Relaxed structures from a DFT study of these cases:
- a regular As-As bond with added F near the interface of Al2O3 on As-terminated In0.5Ga0.5As(001)
- a regular As-As bond near the interface of Al2O3 on As-terminated In0.5Ga0.5As(001)

They can include metastable forms and reference structures, such as a clean host or a free molecule. Learned potentials proposed many of the starting structures, and made any amorphous part.

A periodic cell (Al58As56FGa24H4In24O81, charge +1), relaxed in r2SCAN:
248
Lattice="11.849 0 0 0 11.7451 0 -0.5169 -0.4714 31.2563" pbc="T T T"
As 0.914 0.714 0.207
As 7.932 2.052 0.237
As 4.112 4.645 0.175
As 8.098 7.709 0.251
As 10.615 4.792 0.393
H 5.199 5.687 0.393
As 0.64 6.452 0.472
As 3.457 9.32 0.627
As 9.572 9.674 0.629
In 5.783 8.691 1.536
In 11.783 2.722 1.55
Ga 2.623 11.429 1.581
Ga 8.483 -0.023 1.721
In 5.716 2.918 1.667
In 11.665 8.566 1.846
Ga 2.59 5.639 1.858
Ga 8.987 5.91 1.857
As 4.091 1.273 2.981
As 10.039 1.363 3.082
As 7.367 4.393 3.118
As 4.167 7.105 3.117
As 7.227 10.151 3.207
As 1.394 4.073 3.296
As 1.361 10.084 3.272
As 10.118 7.263 3.507
Ga 2.849 2.674 4.639
Ga 8.668 2.807 4.57
Ga 2.771 8.522 4.567
In 5.621 11.649 4.622
In 11.518 11.571 4.601
In 5.689 5.69 4.69
In 11.694 5.609 4.761
Ga 8.628 8.73 4.753
As 4.108 10.001 6.007
As 1.344 1.269 6.055
As 7.296 1.336 6.086
As 1.436 7.146 6.15
As 4.143 4.158 6.17
As 10.007 4.207 6.161
As 7.267 7.215 6.161
As 10.01 10.16 6.199
Ga 2.469 11.243 7.277
Ga 8.655 -0.098 7.605
In 11.652 2.749 7.604
In 5.927 2.944 7.618
Ga 2.784 5.681 7.594
Ga 8.712 5.793 7.594
In 11.643 8.627 7.593
In 5.694 8.685 7.649
F 3.86 0.536 8.227
As 10.039 1.323 9.075
As 1.382 4.264 9.062
As 4.126 7.149 9.065
As 10.046 7.228 9.098
As 1.37 10.088 9.106
As 7.303 10.191 9.088
As 7.423 4.388 9.152
As 4.549 1.736 9.538
In 11.643 -0.119 10.549
Ga 8.767 2.846 10.548
Ga 2.787 8.601 10.53
In 11.625 5.726 10.553
In 5.724 5.778 10.607
Ga 8.69 8.73 10.563
Ga 2.695 2.928 10.66
In 5.907 11.581 10.803
As 1.373 1.379 12.015
As 1.379 7.18 12.006
As 7.323 7.259 12.036
As 4.173 10.049 11.998
As 7.468 1.459 12.12
As 10.103 4.233 12.077
As 4.165 4.287 12.116
As 10.091 10.172 12.056
Ga 2.802 -0.149 13.322
Ga 8.674 5.732 13.429
Ga 2.679 5.713 13.524
In -0.172 8.662 13.521
Ga 8.835 -0.006 13.553
In -0.159 2.804 13.64
In 5.824 2.861 13.624
In 5.762 8.662 13.63
As 4.151 1.252 14.796
As 1.433 10.265 14.829
As 9.987 7.159 14.89
As 7.432 10.296 14.91
As 4.019 7.141 14.96
As 7.344 4.452 15.09
As 10.163 1.361 15.205
As 1.405 4.267 15.155
Ga 8.795 8.796 16.335
Ga 2.86 8.885 16.293
In 5.641 -0.181 16.394
Ga 2.798 2.535 16.419
Ga 8.716 2.954 16.508
In 11.539 5.8 16.503
In 5.524 5.737 16.606
In -0.064 -0.226 16.656
As 0.774 7.986 17.515
As 6.595 7.988 17.516
H 8.43 0.343 17.745
As 2.155 0.588 17.792
As 7.326 1.383 17.783
As 4.575 3.526 17.753
As 10.657 9.472 17.949
As 4.68 9.618 17.874
As 9.998 4.518 18.248
H 1.105 7.7 18.965
Al 3.017 3.959 19.439
O 9.613 -0.236 19.734
O 1.413 4.67 19.744
O 6.881 5.902 19.817
Al -0.156 3.751 19.863
Al 6.925 7.853 19.912
O 0.007 1.965 19.954
Al 8.635 5.716 19.973
Al 1.585 1.065 20.084
Al 7.471 1.759 20.215
O 6.948 9.627 20.184
O 4.53 0.361 20.311
O 8.779 7.491 20.395
Al 10.411 1.056 20.494
O 9.146 2.344 20.514
Al 8.342 10.677 20.516
O 2.754 2.505 20.64
O 3.827 5.17 20.556
Al 5.638 10.832 20.629
O 6.094 2.808 20.706
Al 4.502 1.968 20.773
Al 5.48 5.755 20.874
O 7.138 0.175 20.958
Al 2.134 5.849 21.037
O 5.46 7.524 21.081
O 1.153 -0.114 21.279
O 2.639 7.525 21.401
O 11.153 3.872 21.586
O 8.745 4.964 21.599
O 0.389 6.397 21.591
Al 9.857 8.249 21.654
O -0.296 8.9 21.837
O 9.139 9.874 21.874
Al 9.344 3.331 22.012
Al 4.147 8.324 22.006
O 4.741 10.041 22.01
O 10.508 0.744 22.272
O 6.244 5.139 22.402
Al 1.086 7.858 22.386
Al 0.664 10.408 22.367
O 4.414 2.662 22.501
Al 6.181 3.34 22.46
O 1.99 4.771 22.497
O 7.797 2.553 22.628
Al 0.188 4.999 22.626
Al 2.716 3.209 22.753
Al 7.931 5.907 22.918
O 9.299 7.166 22.982
O 1.943 9.399 23.03
Al 9.746 10.85 23.215
Al 11.415 1.846 23.336
O 1.244 2.421 23.306
Al 4.801 10.977 23.574
O 5.897 0.747 23.734
O 10.103 3.002 23.671
O 4.11 7.717 23.71
O 11.421 10.734 23.813
O 8.48 0.024 24.001
Al 7.48 1.481 24.003
O 3.539 0.513 24.11
O 1.238 7.294 24.086
O 7.101 7.069 24.217
O 6.124 3.15 24.306
O -0.401 5.17 24.314
Al 4.642 1.937 24.426
O 8.317 4.856 24.378
O 6.143 10.008 24.363
O 9.069 9.442 24.524
O 3.228 3.297 24.613
Al 8.821 7.721 24.616
Al 2.591 8.563 24.557
Al 5.405 7.185 24.774
O 3.775 9.965 24.844
Al 9.962 4.296 24.897
O -0.036 1.401 25.017
Al 7.724 10.45 24.954
Al 6.688 4.623 25.104
Al 1.527 2.386 25.208
O 5.127 5.479 25.259
Al 0.827 6.072 25.319
Al -0.125 -0.291 25.396
Al 3.025 -0.303 25.663
O 7.906 1.658 25.799
Al 3.615 4.613 25.799
O 2.489 5.896 25.934
O 1.362 10.732 25.93
O 9.58 6.959 25.95
Al 5.327 9.845 25.983
O 0.984 3.685 26.234
O 2.461 1.296 26.275
O 4.949 1.957 26.251
O 5.337 8.087 26.309
O 2.245 8.429 26.316
O 9.865 3.45 26.443
O 10.321 0.023 26.478
Al 9.538 1.657 26.589
O 7.118 10.254 26.59
O 6.824 4.08 26.749
Al 6.563 2.316 26.756
O 0.308 6.688 26.912
O 4.417 11.102 26.876
Al 10.597 7.537 27.233
O 11.154 9.234 27.258
Al 1.147 9.543 27.334
O 3.526 3.843 27.438
Al 3.509 2.024 27.523
Al 2.164 6.973 27.467
Al 1.107 3.642 27.972
Al 5.22 7.608 28.04
Al 10.631 10.807 27.985
O 3.848 6.515 28.244
Al 9.698 3.695 28.294
Al 6.763 4.831 28.342
Al 7.695 10.009 28.254
O 9.385 1.918 28.363
O 6.904 2.014 28.424
O 6.601 6.567 28.413
O 8.404 8.454 28.372
O 0.474 11.113 28.368
O 1.857 2.118 28.611
Al 4.756 11.206 28.64
O 11.358 4.095 28.678
O 1.698 5.277 28.692
O 1.78 8.429 28.656
O 9.057 11.101 28.721
O 8.471 4.899 28.755
O 10.344 6.749 28.826
O 4.713 9.145 28.781
O 4.456 1.325 28.891
Al 3.627 4.874 28.959
O 6.552 11.164 29.008
Al 8.443 6.843 29.077
Al 8.007 0.795 29.194
O 5.43 4.089 29.216
O 2.983 11.024 29.189
Al 1.559 0.446 29.337
Al -0.069 5.732 29.307
Al 3.067 9.259 29.577
Al 5.668 2.342 29.69
H 9.468 9.41 30.455

A periodic cell (Al58As56FGa24H4In24O81, charge -1), relaxed in r2SCAN:
248
Lattice="11.849 0 0 0 11.7451 0 -0.5169 -0.4714 31.2563" pbc="T T T"
As 0.897 0.72 0.204
As 7.951 2.054 0.245
As 4.137 4.694 0.198
As 8.121 7.725 0.262
As 10.663 4.808 0.42
H 5.243 5.72 0.392
As 0.678 6.479 0.528
As 3.464 9.316 0.62
As 9.607 9.68 0.65
In 0.006 2.752 1.606
In 5.789 8.725 1.583
Ga 2.643 11.443 1.56
In 5.718 2.907 1.685
Ga 8.524 -0.019 1.774
Ga 2.622 5.659 1.939
Ga 9.004 5.913 1.868
In 11.687 8.589 1.921
As 4.1 1.253 2.921
As 10.098 1.375 3.105
As 7.383 4.388 3.126
As 4.181 7.173 3.177
As 7.246 10.166 3.242
As 1.407 10.125 3.307
As 1.505 4.029 3.365
As 10.14 7.243 3.536
Ga 8.717 2.809 4.597
In 5.605 -0.046 4.688
In 5.726 5.734 4.7
Ga 2.803 8.605 4.688
In 11.573 11.594 4.672
Ga 2.993 2.58 4.84
In 11.76 5.587 4.76
Ga 8.655 8.732 4.775
F 4.312 1.415 5.936
As 7.386 1.337 6.086
As 4.123 10.085 6.15
As 1.343 1.269 6.167
As 10.03 4.234 6.17
As 4.156 4.321 6.214
As 1.421 7.18 6.178
As 7.298 7.22 6.184
As 10.039 10.156 6.217
Ga 8.694 -0.091 7.614
In 5.697 2.715 7.564
In 11.644 2.772 7.629
Ga 8.662 5.727 7.625
Ga 2.781 5.757 7.64
In 11.658 8.649 7.639
Ga 2.767 11.58 7.601
In 5.712 8.676 7.664
As 4.128 1.29 9.129
As 10.057 1.319 9.115
As 7.301 4.237 9.078
As 1.409 4.263 9.082
As 4.129 7.182 9.127
As 10.032 7.188 9.106
As 1.415 10.112 9.117
As 7.33 10.179 9.096
Ga 2.773 2.789 10.545
Ga 8.7 2.818 10.529
In 11.662 -0.157 10.563
In 5.744 -0.139 10.615
In 5.712 5.696 10.574
In 11.62 5.687 10.556
Ga 2.756 8.62 10.575
Ga 8.68 8.699 10.563
As 1.377 1.372 12.014
As 7.359 1.395 12.04
As 1.354 7.154 12.03
As 7.293 7.21 12.017
As 4.172 10.046 12.022
As 4.116 4.23 12.076
As 10.064 4.197 12.066
As 10.069 10.151 12.06
Ga 2.784 -0.162 13.324
Ga 8.65 5.705 13.413
Ga 8.754 -0.031 13.489
Ga 2.667 5.659 13.498
In -0.199 8.643 13.523
In -0.177 2.779 13.614
In 5.784 2.83 13.567
In 5.741 8.623 13.607
As 4.131 1.238 14.812
As 1.42 10.238 14.839
As 9.959 7.129 14.892
As 7.409 10.257 14.902
As 3.998 7.101 14.96
As 7.312 4.41 15.069
As 10.121 1.327 15.162
As 1.382 4.233 15.161
Ga 2.842 8.848 16.296
Ga 8.778 8.771 16.33
In 5.622 -0.218 16.376
Ga 2.775 2.509 16.429
Ga 8.691 2.917 16.469
In 11.521 5.774 16.493
In -0.098 -0.245 16.634
In 5.518 5.707 16.593
As 0.745 7.962 17.525
As 6.576 7.965 17.526
H 8.419 0.316 17.745
As 2.113 0.573 17.808
As 7.313 1.355 17.774
As 4.557 3.497 17.781
As 10.633 9.452 17.949
As 4.665 9.597 17.889
As 9.978 4.506 18.257
H 1.064 7.663 18.977
Al 3 3.959 19.447
O 9.607 -0.234 19.753
O 1.4 4.674 19.757
O 6.878 5.896 19.834
Al -0.175 3.758 19.868
Al 6.918 7.847 19.915
O -0.005 1.972 19.977
Al 8.633 5.71 19.981
Al 1.57 1.068 20.095
Al 7.468 1.749 20.196
O 6.943 9.62 20.195
O 4.52 0.371 20.324
O 8.772 7.486 20.409
Al 10.403 1.059 20.511
O 9.134 2.341 20.533
Al 8.333 10.675 20.524
O 3.817 5.173 20.565
Al 5.622 10.83 20.615
O 2.736 2.511 20.668
O 6.109 2.808 20.713
Al 4.502 1.989 20.751
Al 5.474 5.751 20.883
O 7.126 0.173 20.955
Al 2.127 5.852 21.044
O 5.454 7.519 21.092
O 1.139 -0.105 21.298
O 2.634 7.53 21.405
O 11.143 3.878 21.597
O 8.74 4.964 21.613
O 0.385 6.401 21.6
Al 9.849 8.25 21.662
O -0.303 8.904 21.846
O 9.132 9.876 21.886
Al 9.337 3.331 22.028
Al 4.144 8.327 22.011
O 4.736 10.044 22.013
O 10.5 0.746 22.29
O 6.239 5.137 22.413
Al 1.084 7.864 22.387
Al 0.654 10.412 22.381
O 4.418 2.67 22.496
Al 6.182 3.335 22.467
O 1.986 4.774 22.504
Al 0.185 5 22.633
O 7.8 2.558 22.657
Al 2.713 3.205 22.738
Al 7.925 5.907 22.928
O 9.296 7.168 22.993
O 1.94 9.406 23.033
Al 9.738 10.855 23.227
Al 11.414 1.85 23.347
O 1.24 2.43 23.308
Al 4.799 10.982 23.578
O 5.893 0.751 23.748
O 10.105 3.007 23.686
O 4.107 7.72 23.713
O 11.412 10.73 23.827
O 8.473 0.027 24.017
Al 7.473 1.485 24.025
O 3.536 0.518 24.114
O 1.239 7.304 24.083
O 7.096 7.073 24.221
O 6.117 3.152 24.315
O 11.445 5.178 24.319
Al 4.637 1.945 24.438
O 8.313 4.86 24.391
O 6.141 10.013 24.369
O 9.064 9.442 24.532
O 3.226 3.298 24.615
Al 8.817 7.72 24.629
Al 2.588 8.571 24.564
Al 5.399 7.182 24.78
O 3.775 9.969 24.846
Al 9.961 4.302 24.915
O -0.023 1.394 25.019
Al 7.721 10.449 24.966
Al 6.683 4.619 25.118
Al 1.531 2.388 25.213
O 5.123 5.478 25.267
Al 0.824 6.088 25.315
Al -0.128 -0.291 25.41
Al 3.027 -0.298 25.671
O 7.896 1.66 25.818
Al 3.607 4.612 25.811
O 2.481 5.896 25.932
O 1.365 10.73 25.926
O 9.576 6.957 25.96
Al 5.326 9.844 25.992
O 0.979 3.682 26.239
O 2.464 1.299 26.283
O 4.942 1.972 26.263
O 5.333 8.085 26.31
O 2.248 8.429 26.32
O 10.317 0.032 26.485
O 9.86 3.452 26.458
Al 9.526 1.661 26.613
O 7.117 10.242 26.599
Al 6.555 2.32 26.783
O 6.826 4.083 26.762
O 0.302 6.713 26.888
O 4.425 11.112 26.873
Al 10.591 7.537 27.251
O 11.149 9.24 27.26
Al 1.145 9.545 27.338
Al 3.5 2.03 27.546
O 3.509 3.851 27.453
Al 2.142 6.967 27.481
Al 1.109 3.657 27.979
Al 5.21 7.609 28.045
Al 10.63 10.811 27.997
O 3.84 6.515 28.241
Al 9.699 3.696 28.323
Al 7.699 10 28.266
O 9.384 1.921 28.38
O 6.901 2.006 28.442
Al 6.765 4.844 28.355
O 6.597 6.579 28.42
O 8.429 8.448 28.362
O 0.475 11.121 28.356
O 1.856 2.126 28.615
Al 4.754 11.209 28.645
O 11.361 4.09 28.691
O 1.68 5.298 28.695
O 1.773 8.435 28.656
O 9.053 11.102 28.722
O 8.472 4.905 28.767
O 10.359 6.742 28.842
O 4.704 9.151 28.768
O 4.46 1.329 28.902
Al 3.625 4.885 28.985
O 6.549 11.151 29.013
Al 8.456 6.852 29.117
Al 8.002 0.79 29.226
O 5.431 4.09 29.209
O 2.977 11.028 29.173
Al 1.55 0.45 29.353
Al -0.086 5.709 29.392
Al 3.061 9.264 29.582
Al 5.67 2.349 29.722
H 9.545 9.402 30.484

A periodic cell (Al58As56FGa24H4In24O81, net moment 1 μB), relaxed in r2SCAN:
248
Lattice="11.849 0 0 0 11.7451 0 -0.5169 -0.4714 31.2563" pbc="T T T"
As 0.892 0.733 0.219
As 7.948 2.053 0.229
As 4.128 4.698 0.187
As 8.16 7.711 0.267
As 10.664 4.831 0.411
H 5.215 5.746 0.367
As 0.674 6.504 0.49
As 9.61 9.695 0.639
As 3.952 9.857 0.644
In 0.003 2.789 1.607
In 5.745 2.958 1.656
In 5.988 8.653 1.704
Ga 2.601 11.633 1.703
Ga 8.536 0.005 1.766
Ga 2.588 5.65 1.894
Ga 9.036 5.926 1.891
In 11.678 8.602 1.906
As 4.147 1.354 2.981
As 10.101 1.412 3.094
As 7.396 4.425 3.115
As 4.119 7.239 3.096
As 1.415 10.133 3.288
As 7.311 10.224 3.309
As 1.505 4.06 3.371
As 10.161 7.276 3.548
Ga 8.73 2.846 4.606
In 5.739 5.812 4.649
In 5.62 0.001 4.731
Ga 2.815 8.66 4.705
In 11.589 11.642 4.661
In -0.076 5.621 4.775
Ga 8.707 8.776 4.817
Ga 3.013 2.648 4.871
F 4.333 1.468 5.975
As 7.412 1.381 6.098
As 1.363 1.306 6.158
As 10.042 4.265 6.171
As 4.186 4.4 6.189
As 1.442 7.216 6.176
As 7.307 7.263 6.172
As 4.137 10.123 6.16
As 10.089 10.201 6.234
Ga 8.72 -0.055 7.627
In 5.716 2.772 7.564
In 11.658 2.8 7.635
Ga 2.8 5.798 7.648
Ga 8.667 5.757 7.624
Ga 2.778 11.624 7.615
In 5.729 8.709 7.678
In 11.69 8.683 7.662
As 4.146 1.338 9.125
As 10.076 1.352 9.123
As 1.425 4.296 9.074
As 7.315 4.275 9.084
As 4.147 7.216 9.133
As 10.043 7.218 9.095
As 1.438 10.15 9.128
As 7.349 10.214 9.095
Ga 8.713 2.847 10.537
In -0.175 -0.129 10.578
In 5.757 -0.102 10.615
Ga 2.785 2.823 10.551
In 5.723 5.726 10.588
In 11.63 5.716 10.554
Ga 2.774 8.651 10.586
Ga 8.695 8.727 10.567
As 1.39 1.402 12.015
As 7.372 1.423 12.041
As 1.363 7.182 12.025
As 7.31 7.239 12.018
As 4.191 10.077 12.02
As 10.077 4.226 12.065
As 4.127 4.257 12.079
As 10.081 10.173 12.063
Ga 2.795 -0.138 13.324
Ga 8.661 5.729 13.418
Ga 8.762 -0.01 13.494
Ga 2.673 5.685 13.499
In -0.189 8.662 13.53
In -0.169 2.802 13.617
In 5.792 2.851 13.573
In 5.756 8.647 13.611
As 4.139 1.258 14.811
As 1.433 10.258 14.837
As 9.97 7.148 14.898
As 7.42 10.276 14.906
As 4.008 7.124 14.954
As 7.32 4.431 15.068
As 10.129 1.345 15.159
As 1.39 4.257 15.157
Ga 8.788 8.79 16.337
Ga 2.849 8.863 16.297
In 5.626 -0.203 16.376
Ga 2.779 2.531 16.424
Ga 8.697 2.933 16.469
In 11.526 5.787 16.5
In -0.09 -0.229 16.631
In 5.519 5.722 16.592
As 0.757 7.974 17.523
As 6.585 7.973 17.526
H 8.421 0.327 17.734
As 2.121 0.591 17.802
As 7.316 1.366 17.763
As 4.558 3.51 17.778
As 4.677 9.608 17.89
As 10.648 9.468 17.954
As 9.979 4.5 18.25
H 1.086 7.684 18.974
Al 2.99 3.944 19.445
O 9.581 -0.26 19.748
O 1.388 4.652 19.759
O 6.865 5.877 19.832
Al -0.184 3.73 19.863
Al 6.906 7.825 19.918
O -0.018 1.942 19.976
Al 8.622 5.691 19.974
Al 1.563 1.044 20.095
Al 7.452 1.729 20.185
O 6.925 9.592 20.209
O 4.488 0.347 20.328
O 8.762 7.464 20.406
Al 10.386 1.031 20.5
O 9.121 2.316 20.525
Al 8.309 10.653 20.527
O 3.803 5.149 20.574
Al 5.593 10.801 20.6
O 2.724 2.497 20.683
O 6.091 2.787 20.709
Al 4.489 1.963 20.756
O 7.098 0.153 20.939
Al 5.461 5.727 20.882
Al 2.112 5.829 21.049
O 5.439 7.493 21.096
O 1.137 -0.133 21.297
O 2.616 7.506 21.418
O 11.13 3.849 21.591
O 8.728 4.939 21.605
O 0.368 6.378 21.61
Al 9.838 8.228 21.659
O -0.315 8.88 21.854
O 9.118 9.852 21.884
Al 9.324 3.305 22.017
Al 4.128 8.299 22.015
O 4.713 10.017 22.01
O 10.487 0.714 22.281
O 6.228 5.112 22.414
Al 1.067 7.836 22.405
Al 0.648 10.385 22.379
O 4.409 2.638 22.503
Al 6.171 3.311 22.463
O 1.968 4.745 22.507
O 7.786 2.532 22.65
Al 0.168 4.971 22.629
Al 2.695 3.17 22.711
Al 7.916 5.882 22.919
O 9.283 7.142 22.989
O 1.921 9.377 23.054
Al 9.732 10.835 23.216
Al 11.402 1.818 23.338
O 1.229 2.393 23.302
Al 4.782 10.953 23.572
O 5.88 0.719 23.749
O 10.091 2.975 23.676
O 4.09 7.694 23.722
O 11.404 10.712 23.826
O 8.461 -0.004 24.008
Al 7.462 1.454 24.012
O 3.521 0.486 24.115
O 1.224 7.274 24.107
O 7.085 7.041 24.225
O 6.107 3.124 24.316
O 11.43 5.147 24.317
Al 4.621 1.917 24.424
O 8.304 4.833 24.382
O 6.123 9.978 24.364
O 9.052 9.414 24.537
O 3.21 3.27 24.609
Al 8.805 7.693 24.624
Al 2.571 8.539 24.58
Al 5.389 7.158 24.777
Al 9.946 4.269 24.898
O 3.757 9.94 24.857
O -0.044 1.379 25.021
Al 7.705 10.419 24.954
Al 6.673 4.6 25.104
Al 1.52 2.369 25.199
O 5.111 5.454 25.267
Al 0.816 6.035 25.323
Al -0.135 -0.311 25.405
Al 3.01 -0.325 25.671
O 7.892 1.633 25.804
Al 3.598 4.583 25.797
O 2.479 5.874 25.939
O 1.347 10.706 25.948
O 9.561 6.932 25.96
Al 5.31 9.821 25.986
O 0.973 3.672 26.226
O 2.444 1.275 26.279
O 4.927 1.94 26.257
O 5.326 8.061 26.312
O 9.853 3.425 26.445
O 2.236 8.407 26.354
O 10.311 0 26.485
Al 9.522 1.632 26.593
O 7.098 10.231 26.593
O 6.817 4.058 26.75
Al 6.546 2.295 26.754
O 0.295 6.668 26.904
O 4.405 11.081 26.882
Al 10.587 7.506 27.236
O 11.142 9.205 27.274
O 3.5 3.822 27.444
Al 1.131 9.52 27.359
Al 3.491 2.003 27.529
Al 2.137 6.929 27.484
Al 1.097 3.629 27.967
Al 5.208 7.574 28.037
Al 10.611 10.78 27.99
Al 9.687 3.671 28.295
Al 6.755 4.804 28.345
O 3.833 6.49 28.254
Al 7.675 9.986 28.258
O 9.372 1.897 28.365
O 6.885 1.978 28.419
O 6.589 6.54 28.423
O 8.386 8.432 28.371
O 0.45 11.087 28.387
O 1.839 2.1 28.609
Al 4.742 11.195 28.644
O 11.347 4.067 28.679
O 1.675 5.266 28.69
O 1.758 8.394 28.702
O 9.035 11.08 28.719
O 8.461 4.873 28.763
O 10.332 6.721 28.828
O 4.692 9.104 28.778
O 4.436 1.303 28.902
Al 3.619 4.85 28.97
O 6.529 11.133 29.016
Al 8.435 6.824 29.083
Al 7.996 0.777 29.204
O 5.418 4.058 29.205
O 2.955 10.992 29.172
Al 1.536 0.431 29.348
Al -0.1 5.694 29.352
Al 3.059 9.23 29.56
Al 5.662 2.318 29.699
H 9.532 9.399 30.466

A periodic cell (Al58As56FGa24H4In24O81, charge +1), relaxed in r2SCAN:
248
Lattice="11.849 0 0 0 11.7451 0 -0.5169 -0.4714 31.2563" pbc="T T T"
As 0.94 0.764 0.217
As 7.965 2.096 0.227
As 4.152 4.756 0.198
As 8.136 7.756 0.247
As 10.66 4.86 0.392
H 5.256 5.788 0.374
As 0.676 6.533 0.462
As 3.492 9.387 0.633
As 9.629 9.718 0.597
In -0.023 2.789 1.549
In 5.821 8.75 1.529
In 5.745 2.995 1.647
Ga 2.678 11.512 1.577
Ga 8.569 0.033 1.694
Ga 2.633 5.775 1.87
Ga 9.025 5.964 1.856
In 11.701 8.631 1.86
As 4.136 1.359 2.978
As 10.109 1.409 3.096
As 7.405 4.444 3.108
As 4.199 7.231 3.171
As 7.323 10.188 3.158
As 1.432 4.181 3.267
As 1.412 10.163 3.267
As 10.155 7.313 3.511
In 5.762 -0.016 4.527
Ga 2.878 2.805 4.612
Ga 8.72 2.86 4.559
Ga 2.822 8.696 4.641
In 11.6 11.617 4.636
In 5.726 5.752 4.674
In 11.745 5.686 4.777
Ga 8.663 8.764 4.765
As 1.412 1.39 6.039
As 4.257 10.202 6.018
As 7.354 1.394 6.069
As 4.179 4.241 6.158
As 10.039 4.256 6.151
As 1.483 7.24 6.174
As 7.28 7.248 6.172
As 10.049 10.203 6.205
Ga 3.082 0.164 7.285
Ga 8.666 -0.078 7.601
In 5.792 2.812 7.625
In 11.683 2.812 7.601
Ga 2.798 5.725 7.606
Ga 8.629 5.721 7.597
In 11.514 8.513 7.58
In 5.711 8.735 7.655
F 2.231 10.452 8.324
As 4.183 1.356 9.106
As 10.055 1.354 9.053
As 1.407 4.294 9.071
As 7.31 4.29 9.118
As 9.955 7.124 9.128
As 4.108 7.207 9.085
As 7.341 10.187 9.091
As 1.001 9.699 9.538
Ga 2.764 2.829 10.526
Ga 8.692 2.805 10.533
In 5.678 5.739 10.588
In 11.584 5.656 10.573
Ga 8.649 8.685 10.578
In 5.734 11.575 10.605
In 11.54 -0.041 10.674
Ga 2.752 8.422 10.756
As 1.4 1.392 12.008
As 7.344 1.372 12.021
As 7.277 7.209 12.035
As 4.152 10.022 12.01
As 4.12 4.217 12.07
As 10.042 4.167 12.076
As 1.301 7.028 12.143
As 10.032 10.114 12.088
Ga 2.774 -0.183 13.327
Ga 8.631 5.684 13.426
Ga 8.719 -0.042 13.518
In -0.185 2.767 13.636
In 5.786 2.811 13.571
Ga 2.662 5.564 13.574
In -0.222 8.623 13.574
In 5.727 8.621 13.634
As 4.123 1.222 14.799
As 1.401 10.234 14.832
As 9.931 7.108 14.904
As 7.384 10.252 14.921
As 3.982 7.081 14.952
As 7.296 4.394 15.07
As 10.103 1.31 15.162
As 1.363 4.186 15.208
Ga 2.826 8.835 16.282
Ga 8.75 8.755 16.342
In 5.596 -0.218 16.402
Ga 2.77 2.468 16.447
Ga 8.678 2.908 16.486
In 11.503 5.763 16.512
In 5.498 5.695 16.6
In -0.114 11.49 16.646
As 0.735 7.954 17.512
As 6.556 7.954 17.517
H 8.404 0.301 17.743
As 2.113 0.526 17.803
As 7.301 1.343 17.784
As 4.551 3.484 17.765
As 10.617 9.438 17.943
As 4.632 9.574 17.869
As 9.966 4.488 18.25
H 1.067 7.669 18.962
Al 3 3.959 19.44
O 9.611 -0.239 19.732
O 1.398 4.672 19.741
O 6.867 5.901 19.82
Al -0.17 3.75 19.861
Al 6.911 7.854 19.91
O -0.001 1.965 19.956
Al 8.62 5.713 19.969
Al 1.572 1.06 20.087
Al 7.466 1.752 20.213
O 6.937 9.631 20.172
O 4.538 0.365 20.299
O 8.765 7.489 20.393
Al 10.405 1.054 20.496
O 9.138 2.34 20.515
O 3.814 5.174 20.549
Al 8.339 10.674 20.511
O 2.741 2.5 20.635
Al 5.641 10.841 20.644
O 6.096 2.808 20.702
Al 4.497 1.976 20.752
Al 5.466 5.759 20.876
O 7.141 0.173 20.972
Al 2.123 5.853 21.033
O 5.45 7.528 21.084
O 1.146 -0.11 21.291
O 2.63 7.528 21.403
O 11.143 3.874 21.584
O 8.736 4.965 21.596
O 0.381 6.401 21.591
Al 9.851 8.248 21.649
O -0.303 8.902 21.842
O 9.132 9.872 21.872
Al 9.336 3.332 22.01
Al 4.137 8.331 22.008
O 4.735 10.048 22.014
O 10.501 0.745 22.274
O 6.235 5.142 22.401
Al 1.08 7.858 22.391
Al 0.657 10.408 22.373
O 4.409 2.666 22.488
Al 6.175 3.341 22.456
O 1.983 4.771 22.49
O 7.791 2.557 22.63
Al 0.182 5 22.623
Al 2.711 3.209 22.747
Al 7.924 5.91 22.912
O 9.294 7.167 22.978
O 1.938 9.4 23.034
Al 9.739 10.85 23.215
Al 11.409 1.849 23.336
O 1.239 2.425 23.306
Al 4.794 10.984 23.579
O 5.892 0.753 23.738
O 10.097 3.005 23.668
O 4.104 7.726 23.712
O 11.415 10.738 23.818
O 8.475 0.026 24.002
Al 7.478 1.483 24.001
O 3.535 0.522 24.111
O 1.235 7.295 24.09
O 7.096 7.074 24.214
O 6.114 3.159 24.304
O 11.444 5.174 24.31
Al 4.638 1.946 24.426
O 8.312 4.863 24.373
O 6.138 10.013 24.364
O 9.063 9.444 24.522
O 3.225 3.306 24.608
Al 8.817 7.722 24.612
Al 2.586 8.568 24.56
Al 5.402 7.196 24.773
O 3.769 9.974 24.847
Al 9.956 4.304 24.89
O -0.042 1.411 25.021
Al 7.719 10.453 24.955
Al 6.682 4.633 25.098
Al 1.523 2.398 25.206
O 5.123 5.49 25.257
Al 0.826 6.067 25.322
Al -0.13 -0.283 25.397
Al 3.021 -0.291 25.666
O 7.907 1.671 25.793
Al 3.614 4.622 25.797
O 2.492 5.909 25.935
O 9.579 6.965 25.946
O 1.358 10.747 25.936
Al 5.323 9.855 25.986
O 0.986 3.707 26.227
O 2.458 1.311 26.276
O 4.946 1.972 26.252
O 5.338 8.097 26.309
O 2.24 8.441 26.319
O 9.866 3.462 26.437
O 10.316 0.03 26.476
Al 9.54 1.668 26.583
O 7.112 10.269 26.592
Al 6.564 2.33 26.747
O 6.825 4.094 26.744
O 0.308 6.694 26.913
O 4.418 11.119 26.873
Al 10.598 7.547 27.226
O 11.154 9.244 27.256
Al 1.145 9.556 27.339
O 3.524 3.858 27.439
Al 3.509 2.039 27.524
Al 2.163 6.985 27.467
Al 1.111 3.661 27.968
Al 5.223 7.622 28.04
Al 10.627 10.816 27.983
O 3.849 6.532 28.242
Al 9.701 3.711 28.285
Al 6.766 4.843 28.339
Al 7.69 10.025 28.256
O 9.391 1.933 28.357
O 6.908 2.023 28.414
O 6.601 6.579 28.419
O 8.398 8.47 28.365
O 0.465 11.125 28.375
O 1.857 2.136 28.607
Al 4.757 11.224 28.638
O 11.36 4.113 28.671
O 1.7 5.291 28.693
O 1.781 8.443 28.66
O 9.054 11.115 28.72
O 8.473 4.91 28.754
O 10.341 6.765 28.82
O 4.714 9.161 28.776
O 4.457 1.342 28.895
Al 3.629 4.895 28.96
O 6.551 11.182 29.013
Al 8.445 6.86 29.076
Al 8.015 0.814 29.19
O 5.432 4.096 29.209
O 2.979 11.041 29.174
Al 1.557 0.464 29.332
Al -0.071 5.751 29.306
Al 3.069 9.279 29.572
Al 5.68 2.355 29.681
H 9.562 9.404 30.426
